Relaxed point defects in Bi4O4Se3 (Amm2)

Each is one defect in a periodic cell, named by the atoms that it adds and removes. Nearby atoms may have rearranged, and its site needn't be the most stable one. Unless it was free, the lattice is the bulk crystal's, which may come from another functional.

Pb in place of one Se atom (Bi20O20PbSe14, charge -2), relaxed in r2SCAN:
55
Lattice="-8.3791 -1.9613 6.6411 -8.3791 -1.9613 -6.6411 8.3791 -7.8453 0" pbc="T T T"
Bi -4.228 -5.899 -6.419
O -4.205 -3.929 -5.156
O -4.201 -7.692 -5.051
Bi -1.97 -7.835 -4.159
Bi -6.371 -3.858 -4.129
Se -0.014 -5.825 -2.764
Se -0.059 -9.802 -2.707
Se -8.297 -5.854 -2.667
Se -3.028 -9.839 -1.956
Se -5.369 -5.89 -1.985
Se 2.899 -5.86 -1.984
Se -5.472 -9.824 -1.948
Se -11.198 -5.915 -1.898
Se -2.92 -5.872 -1.915
Pb -5.534 -1.929 -1.903
Se -2.617 -1.959 -1.474
Bi 8.269 -7.869 -0.018
Bi -8.4 -7.844 -0.023
Bi 0.058 -7.846 0.014
Bi -8.367 -3.938 0.009
Bi -0.089 -3.911 -0.009
Bi -4.207 -3.823 0.142
Bi 4.194 -7.938 0.188
Bi -4.206 -7.832 0.21
Bi -12.574 -3.924 0.191
O -8.509 -9.806 1.035
O -6.395 -7.735 0.99
O 1.975 -4.022 1.02
O -0.003 -9.805 1.124
O -1.996 -7.923 1.15
O -8.445 -5.881 1.11
O -0.061 -5.889 1.098
O -6.375 -3.958 1.11
O -14.794 -3.931 1.074
O -10.412 -3.91 1.14
O -0.062 -1.967 1.092
O -10.421 -7.794 1.173
O 1.979 -7.788 1.176
O 6.34 -7.843 1.223
O -1.996 -3.975 1.229
O -4.229 -9.808 1.485
O -4.179 -1.975 1.549
O -4.136 -6.054 1.583
Bi 1.979 -5.819 2.447
Bi -6.344 -9.858 2.481
Bi -1.877 -9.817 2.507
Bi -10.297 -5.921 2.501
Bi -6.377 -5.898 2.468
Bi -1.987 -5.944 2.479
Bi -1.938 -2.005 2.517
Bi -6.412 -1.982 2.557
Se -8.203 -3.904 3.829
Se -0.051 -7.911 3.941
Se -5.273 -3.915 4.631
Se -3.033 -7.906 4.722

Pb in place of one Se atom (Bi20O20PbSe14), relaxed in r2SCAN:
55
Lattice="-8.3791 -1.9613 6.6411 -8.3791 -1.9613 -6.6411 8.3791 -7.8453 0" pbc="T T T"
Bi -4.326 -5.819 -6.586
O -4.243 -3.903 -5.261
O -4.415 -7.536 -5.197
Bi -6.426 -3.953 -4.381
Bi -2.46 -7.75 -4.265
Pb -0.051 -9.449 -2.964
Se -4.603 -9.608 -2.697
Se 0.021 -6.422 -2.638
Se -8.31 -5.591 -2.574
Se 2.87 -6.035 -2.013
Se -11.233 -5.785 -1.955
Se -5.41 -5.803 -2.011
Se -2.929 -5.956 -1.894
Se -2.672 -1.888 -1.529
Se -6.295 -2.036 -1.382
Se -1.889 -9.943 -1.138
Bi 8.141 -7.835 -0.089
Bi 4.166 -8.023 -0.038
Bi -8.465 -7.9 -0.04
Bi -0.206 -3.847 0.019
Bi -3.995 -7.852 0.105
Bi -4.237 -3.934 0.146
Bi -8.265 -3.836 0.059
Bi 0.014 -7.864 0.173
Bi -12.492 -3.954 0.177
O -6.329 -7.999 0.838
O -14.75 -3.934 0.939
O 1.893 -3.695 0.907
O -8.42 -9.844 1.036
O -10.52 -7.883 1.095
O 6.193 -7.737 1.1
O -0.169 -5.811 1.145
O -8.408 -6.033 1.217
O -6.24 -4.036 1.207
O -0.144 -1.9 1.169
O -2.044 -7.879 1.342
O 1.967 -7.796 1.26
O -10.489 -4.028 1.304
O -2.149 -3.861 1.304
O -4.113 -9.851 1.449
O -4.054 -5.968 1.404
O -8.347 -1.991 1.406
O -4.249 -2.022 1.443
Bi -6.278 -9.714 2.153
Bi -10.264 -5.89 2.475
Bi -1.997 -5.917 2.51
Bi -6.374 -5.827 2.486
Bi -2.229 -1.979 2.483
Bi -1.924 -9.852 2.597
Bi 2.02 -5.988 2.641
Bi -6.321 -1.796 2.618
Se -8.22 -4.262 3.881
Se 0.091 -7.885 4.065
Se -5.294 -3.935 4.534
Se -3.038 -7.856 4.734

Pb in place of one Se atom (Bi20O20PbSe14, charge -1, atomic moments summing to 0.6 μB), loosely relaxed in r2SCAN:
55
Lattice="-8.3791 -1.9613 6.6411 -8.3791 -1.9613 -6.6411 8.3791 -7.8453 0" pbc="T T T"
Bi -4.31 -5.808 -6.564
O -4.344 -7.517 -5.179
O -4.26 -3.907 -5.217
Bi -6.497 -4 -4.384
Bi -2.344 -7.75 -4.267
Pb -0.084 -9.663 -2.989
Se -4.566 -9.611 -2.763
Se 0.067 -5.974 -2.678
Se -8.333 -5.704 -2.586
Se 2.98 -5.956 -2.001
Se -5.424 -5.877 -1.97
Se -2.94 -5.98 -1.872
Se -11.269 -5.798 -1.948
Se -2.694 -1.903 -1.521
Se -6.247 -2.027 -1.428
Se -1.934 -10.01 -1.12
Bi -8.448 -7.863 -0.055
Bi 8.16 -7.842 -0.067
Bi -0.196 -3.896 -0.067
Bi 4.168 -8.031 -0.013
Bi -8.281 -3.847 0.045
Bi -0.002 -7.871 0.091
Bi -4.265 -3.946 0.125
Bi -4.035 -7.869 0.152
Bi -12.5 -3.954 0.25
O 1.882 -3.748 0.85
O -6.345 -7.98 0.896
O -8.459 -9.806 1.049
O -14.811 -3.919 1.011
O -10.477 -7.815 1.103
O 6.223 -7.764 1.139
O -0.19 -5.838 1.086
O -0.152 -1.955 1.108
O 1.933 -7.794 1.2
O -8.397 -5.962 1.184
O -6.255 -4.006 1.217
O -2.033 -7.896 1.316
O -10.484 -4.018 1.336
O -2.158 -3.915 1.264
O -8.347 -1.956 1.348
O -4.077 -6.002 1.422
O -4.239 -2.04 1.42
O -4.18 -9.857 1.522
Bi -6.374 -9.686 2.249
Bi -10.224 -5.933 2.518
Bi -1.979 -5.93 2.482
Bi -6.423 -5.814 2.531
Bi -2.215 -2.04 2.464
Bi -1.906 -9.881 2.598
Bi 2.046 -6.006 2.602
Bi -6.339 -1.826 2.59
Se -8.223 -4.082 3.864
Se 0.149 -7.862 4.074
Se -5.324 -3.881 4.58
Se -2.935 -7.878 4.775

Pb in place of one Se atom (Bi20O20PbSe14, charge +2), loosely relaxed in r2SCAN:
55
Lattice="-8.3791 -1.9613 6.6411 -8.3791 -1.9613 -6.6411 8.3791 -7.8453 0" pbc="T T T"
Bi -4.142 -5.964 -6.504
O -1.933 -9.818 -5.377
O -4.163 -4.077 -5.36
O -4.134 -7.839 -5.035
Bi -6.264 -3.924 -4.36
Bi -1.797 -7.741 -4.112
Se -4.024 -2.013 -3.06
Se -8.129 -1.967 -2.753
Se 0.022 -5.9 -2.706
Se -8.434 -5.876 -2.622
Se -5.189 -9.758 -2.014
Se 2.974 -6.199 -1.95
Se -11.466 -5.927 -1.981
Se -3.01 -5.725 -1.951
Se -2.752 -9.793 -1.88
Se -5.449 -5.648 -1.925
Pb -5.922 -1.732 -1.248
Bi -8.357 -7.839 -0.047
Bi -8.385 -3.965 0.048
Bi 0.025 -3.933 0.007
Bi -4.141 -7.768 0.13
Bi -0.062 -7.781 0.129
Bi -12.484 -3.941 0.097
Bi -4.136 -3.988 0.405
Bi 4.351 -7.752 0.493
O -14.716 -3.935 0.942
O -8.334 -9.798 1.083
O -10.375 -7.893 1.102
O -6.311 -7.819 1.056
O -10.373 -3.954 1.076
O 2.046 -3.967 1.087
O 0.03 -1.99 1.097
O 0.006 -9.798 1.155
O -2.02 -7.795 1.187
O -8.363 -5.89 1.158
O -0.002 -5.864 1.232
O -1.989 -3.962 1.21
O -6.351 -3.941 1.23
O -4.144 -9.682 1.277
O 2.026 -7.792 1.254
O -4.174 -5.835 1.564
O -4.135 -1.986 1.668
Bi -6.265 -9.782 2.248
Bi -1.999 -9.871 2.458
Bi -10.349 -5.914 2.512
Bi -6.475 -5.866 2.525
Bi -1.898 -5.902 2.607
Bi 1.963 -5.866 2.564
Bi -1.905 -2.038 2.56
Bi -6.435 -1.929 2.579
Se 0.093 -7.814 4.025
Se -8.63 -3.961 4.031
Se -5.536 -3.97 4.704
Se -2.967 -8.13 4.767
Bi -8.385 -1.984 6.598

Pb in place of one Se atom (Bi20O20PbSe14, charge +1, atomic moments summing to 0.6 μB), loosely relaxed in r2SCAN:
55
Lattice="-8.3791 -1.9613 6.6411 -8.3791 -1.9613 -6.6411 8.3791 -7.8453 0" pbc="T T T"
Bi -4.132 -5.935 -6.499
O -4.164 -4.041 -5.331
O -4.143 -7.854 -5.084
Bi -6.27 -3.921 -4.328
Bi -1.825 -7.776 -4.129
Se -4.005 -1.945 -2.965
Se -8.237 -2.008 -2.827
Se 0.026 -5.917 -2.688
Se -8.444 -5.876 -2.624
Se -5.256 -9.784 -2.011
Se 3.061 -6.017 -1.988
Se -2.988 -5.775 -1.953
Se -2.82 -9.806 -1.899
Se -5.43 -5.73 -1.929
Pb -6.046 -1.908 -1.219
Bi -8.354 -7.84 0.004
Bi 0.027 -3.929 -0.002
Bi 0.009 -7.791 0.073
Bi -8.361 -3.998 0.071
Bi -12.491 -3.922 0.123
Bi -4.133 -7.776 0.159
Bi 4.289 -7.758 0.379
Bi -4.187 -3.995 0.384
O -14.693 -3.921 0.998
O -8.326 -9.799 1.115
O -10.379 -7.893 1.122
O -6.32 -7.832 1.109
O -10.369 -3.946 1.096
O 2.062 -3.945 1.107
O -8.345 -1.961 1.138
O 0.059 -1.98 1.094
O 6.419 -7.864 1.191
O -2.008 -7.797 1.153
O -8.38 -5.914 1.188
O 0.034 -5.866 1.192
O -1.969 -3.938 1.152
O -4.158 -9.692 1.303
O 2.063 -7.772 1.255
O -6.356 -3.999 1.276
O -4.176 -5.883 1.583
O -4.167 -1.956 1.581
Bi -6.254 -9.785 2.352
Bi -1.976 -9.85 2.465
Bi -1.895 -2.017 2.526
Bi -10.369 -5.885 2.553
Bi -6.434 -5.903 2.573
Bi -1.89 -5.914 2.561
Bi 1.987 -5.857 2.553
Bi -6.415 -1.919 2.574
Se 0.101 -7.846 3.989
Se -8.667 -3.94 4.065
Se -3.096 -3.957 4.631
Se -2.885 -7.988 4.718
Se -5.549 -3.937 4.722
Bi -8.36 -1.97 6.612
